Relaxed structures: Fm-3m KBr(100) on P-6m2 GaSe(0001)

3 cells of KBr(100) on 5 of GaSe(0001), with [001] along [1-100]; the film is strained by −0.5% and −4.3% in the plane and +0.6% along its normal. The learned potential PET-MAD placed the film on the substrate, for up to three pairs of terminations. DFT then relaxed up to 6 Å on each side of the interface, with the rest of the substrate held and the rest of the film rigid, and the same atoms of each slab alone.

The interface (18 Br, 40 Ga, 18 K and 40 Se atoms), relaxed in r2SCAN+rVV10:
116
Lattice="0 6.5122 0 -9.3995 -3.2561 0 0 0 64" pbc="T T F"
Se -7.521 0.003 7.689
Se -3.761 0.003 7.689
Se -0.001 0.003 7.689
Se -5.641 3.259 7.689
Se -1.881 3.259 7.689
Ga -5.642 -1.083 8.851
Ga -7.522 2.173 8.851
Ga -3.762 2.173 8.851
Ga -0.002 2.173 8.851
Ga -1.882 5.429 8.851
Ga -9.398 -1.086 11.291
Ga -5.639 -1.086 11.291
Ga -7.519 2.171 11.291
Ga -3.759 2.171 11.291
Ga -1.879 5.427 11.291
Se -7.52 0 12.453
Se -3.76 0 12.453
Se 0 0 12.453
Se -5.64 3.256 12.453
Se -1.88 3.256 12.453
Se -7.52 -2.171 15.72
Se -5.64 1.085 15.72
Se -1.88 1.085 15.72
Se -3.76 4.341 15.72
Se 0 4.341 15.72
Ga -7.52 0 16.878
Ga -3.76 0 16.878
Ga 0 0 16.878
Ga -5.64 3.256 16.878
Ga -1.88 3.256 16.878
Ga -7.52 0 19.31
Ga -3.76 0 19.31
Ga 0 0 19.31
Ga -5.64 3.256 19.31
Ga -1.88 3.256 19.31
Se -7.52 -2.171 20.468
Se -5.64 1.085 20.468
Se -1.88 1.085 20.468
Se -3.76 4.341 20.468
Se 0 4.341 20.468
Se -7.52 0 23.735
Se -3.76 0 23.735
Se 0 0 23.735
Se -5.64 3.256 23.735
Se -1.88 3.256 23.735
Ga -5.64 -1.085 24.892
Ga -7.52 2.171 24.892
Ga -3.76 2.171 24.892
Ga 0 2.171 24.892
Ga -1.88 5.427 24.892
Ga -5.64 -1.085 27.323
Ga -7.52 2.171 27.323
Ga -3.76 2.171 27.323
Ga 0 2.171 27.323
Ga -1.88 5.427 27.323
Se -7.52 0 28.481
Se -3.76 0 28.481
Se 0 0 28.481
Se -5.64 3.256 28.481
Se -1.88 3.256 28.481
Se -7.52 -2.171 31.748
Se -5.64 1.085 31.748
Se -1.88 1.085 31.748
Se -3.76 4.341 31.748
Se 0 4.341 31.748
Ga -7.52 0.003 32.901
Ga -3.76 -0.003 32.912
Ga 0 0.004 32.899
Ga -5.642 3.254 32.909
Ga -1.878 3.255 32.907
Ga -7.517 0.006 35.33
Ga -3.757 -0.005 35.35
Ga -0.002 0.01 35.328
Ga -5.646 3.249 35.345
Ga -1.874 3.25 35.342
Se -7.523 -2.156 36.492
Se -9.395 1.103 36.486
Se -5.637 1.076 36.503
Se -1.879 1.081 36.505
Se -3.759 4.323 36.493
K -6.773 -0.535 39.88
Br -3.641 -0.474 39.874
Br -6.773 2.716 39.869
Br -0.507 2.701 39.864
K -3.64 2.768 39.883
K -0.508 5.968 39.868
Br -6.77 -0.529 43.139
Br -3.638 2.752 43.14
Br -0.504 5.978 43.133
K -3.637 -0.504 43.158
K -6.771 2.727 43.155
K -0.504 2.721 43.152
K -6.773 -0.52 46.432
Br -3.64 -0.521 46.432
Br -6.773 2.736 46.432
K -3.64 2.736 46.432
Br -0.506 2.736 46.432
K -0.506 5.992 46.432
Br -6.773 -0.52 49.724
K -3.64 -0.521 49.724
K -6.773 2.736 49.724
Br -3.64 2.736 49.724
K -0.506 2.736 49.724
Br -0.506 5.992 49.724
K -6.764 -0.515 53.015
Br -3.631 -0.517 53.006
Br -6.764 2.739 53.006
K -3.631 2.741 53.015
Br -0.497 2.739 53.006
K -0.498 5.997 53.015
Br -6.769 -0.518 56.308
K -3.637 -0.519 56.281
K -6.77 2.737 56.281
Br -3.636 2.738 56.308
K -0.504 2.737 56.281
Br -0.503 5.995 56.308

The strained slab of Fm-3m KBr(100) alone (18 Br and 18 K atoms), relaxed in r2SCAN+rVV10:
36
Lattice="0 6.5122 0 -9.3995 -3.2561 0 0 0 30.24" pbc="T T F"
K -6.78 -0.509 6.928
Br -3.642 -0.516 6.895
Br -6.774 2.748 6.894
K -3.644 2.739 6.924
Br -0.51 2.734 6.889
K -0.509 5.991 6.922
Br -6.778 -0.503 10.201
K -3.641 -0.515 10.181
K -6.775 2.75 10.187
Br -3.647 2.741 10.198
K -0.514 2.728 10.186
Br -0.508 5.985 10.198
K -6.774 -0.519 13.475
Br -3.641 -0.519 13.475
Br -6.774 2.737 13.475
K -3.641 2.737 13.475
Br -0.508 2.737 13.475
K -0.508 5.994 13.475
Br -6.774 -0.519 16.767
K -3.641 -0.519 16.767
K -6.774 2.737 16.767
Br -3.641 2.737 16.767
K -0.508 2.737 16.767
Br -0.508 5.994 16.767
Br -3.632 -0.515 20.049
Br -6.765 2.741 20.049
Br -0.499 2.741 20.049
K -6.766 -0.513 20.058
K -3.633 2.743 20.058
K -0.5 5.999 20.058
K -3.638 -0.517 23.324
K -6.772 2.739 23.324
K -0.505 2.739 23.324
Br -6.771 -0.516 23.351
Br -3.638 2.74 23.351
Br -0.504 5.996 23.351

The interface (18 Br, 40 Ga, 18 K and 40 Se atoms), relaxed in r2SCAN+rVV10:
116
Lattice="0 6.5122 0 -9.3995 -3.2561 0 0 0 64" pbc="T T F"
Se -7.521 -2.167 7.686
Se -5.641 1.089 7.686
Se -1.881 1.089 7.686
Se -3.761 4.345 7.686
Se -0.001 4.345 7.686
Ga -7.522 0.003 8.848
Ga -3.762 0.003 8.848
Ga -0.002 0.003 8.848
Ga -5.642 3.259 8.848
Ga -1.882 3.259 8.848
Ga -9.399 -3.256 11.289
Ga -7.519 0 11.289
Ga -3.759 0 11.289
Ga -5.639 3.256 11.289
Ga -1.879 3.256 11.289
Se -7.52 -2.171 12.449
Se -5.64 1.085 12.449
Se -1.88 1.085 12.449
Se -3.76 4.341 12.449
Se 0 4.341 12.449
Se -7.52 0 15.716
Se -3.76 0 15.716
Se 0 0 15.716
Se -5.64 3.256 15.716
Se -1.88 3.256 15.716
Ga -5.64 -1.085 16.874
Ga -7.52 2.171 16.874
Ga -3.76 2.171 16.874
Ga 0 2.171 16.874
Ga -1.88 5.427 16.874
Ga -5.64 -1.085 19.305
Ga -7.52 2.171 19.305
Ga -3.76 2.171 19.305
Ga 0 2.171 19.305
Ga -1.88 5.427 19.305
Se -7.52 0 20.462
Se -3.76 0 20.462
Se 0 0 20.462
Se -5.64 3.256 20.462
Se -1.88 3.256 20.462
Se -7.52 -2.171 23.729
Se -5.64 1.085 23.729
Se -1.88 1.085 23.729
Se -3.76 4.341 23.729
Se 0 4.341 23.729
Ga -7.52 0 24.887
Ga -3.76 0 24.887
Ga 0 0 24.887
Ga -5.64 3.256 24.887
Ga -1.88 3.256 24.887
Ga -7.52 0 27.319
Ga -3.76 0 27.319
Ga 0 0 27.319
Ga -5.64 3.256 27.319
Ga -1.88 3.256 27.319
Se -7.52 -2.171 28.477
Se -5.64 1.085 28.477
Se -1.88 1.085 28.477
Se -3.76 4.341 28.477
Se 0 4.341 28.477
Se -7.52 0 31.744
Se -3.76 0 31.744
Se 0 0 31.744
Se -5.64 3.256 31.744
Se -1.88 3.256 31.744
Ga -5.642 -1.087 32.904
Ga -7.519 2.175 32.897
Ga -3.76 2.167 32.909
Ga 0 2.175 32.896
Ga -1.878 5.425 32.904
Ga -5.644 -1.092 35.34
Ga -7.518 2.179 35.325
Ga -3.76 2.166 35.346
Ga -0.002 2.179 35.325
Ga -1.874 5.42 35.34
Se -9.396 -3.24 36.486
Se -7.523 0.016 36.485
Se -3.759 -0.017 36.49
Se -5.639 3.25 36.501
Se -1.88 3.249 36.501
Br -6.908 -1.628 39.869
K -6.908 1.637 39.878
K -0.643 1.636 39.874
Br -3.775 1.694 39.871
K -3.775 4.934 39.883
Br -0.642 4.885 39.869
Br -6.911 1.644 43.139
Br -0.645 1.643 43.137
Br -3.778 4.92 43.141
K -6.912 -1.612 43.156
K -3.778 1.663 43.156
K -0.645 4.899 43.156
Br -6.913 -1.601 46.434
K -6.913 1.655 46.434
Br -3.78 1.655 46.434
K -0.647 1.655 46.434
K -3.78 4.911 46.434
Br -0.647 4.911 46.434
K -6.913 -1.601 49.725
Br -6.913 1.655 49.725
K -3.78 1.655 49.725
Br -0.647 1.655 49.725
Br -3.78 4.911 49.725
K -0.647 4.911 49.725
Br -6.904 -1.597 53.007
K -6.905 1.661 53.016
Br -3.771 1.659 53.007
K -0.638 1.66 53.016
K -3.772 4.917 53.016
Br -0.638 4.915 53.007
K -6.91 -1.599 56.282
Br -6.91 1.658 56.309
K -3.777 1.657 56.282
Br -0.643 1.658 56.309
Br -3.776 4.914 56.309
K -0.644 4.913 56.282
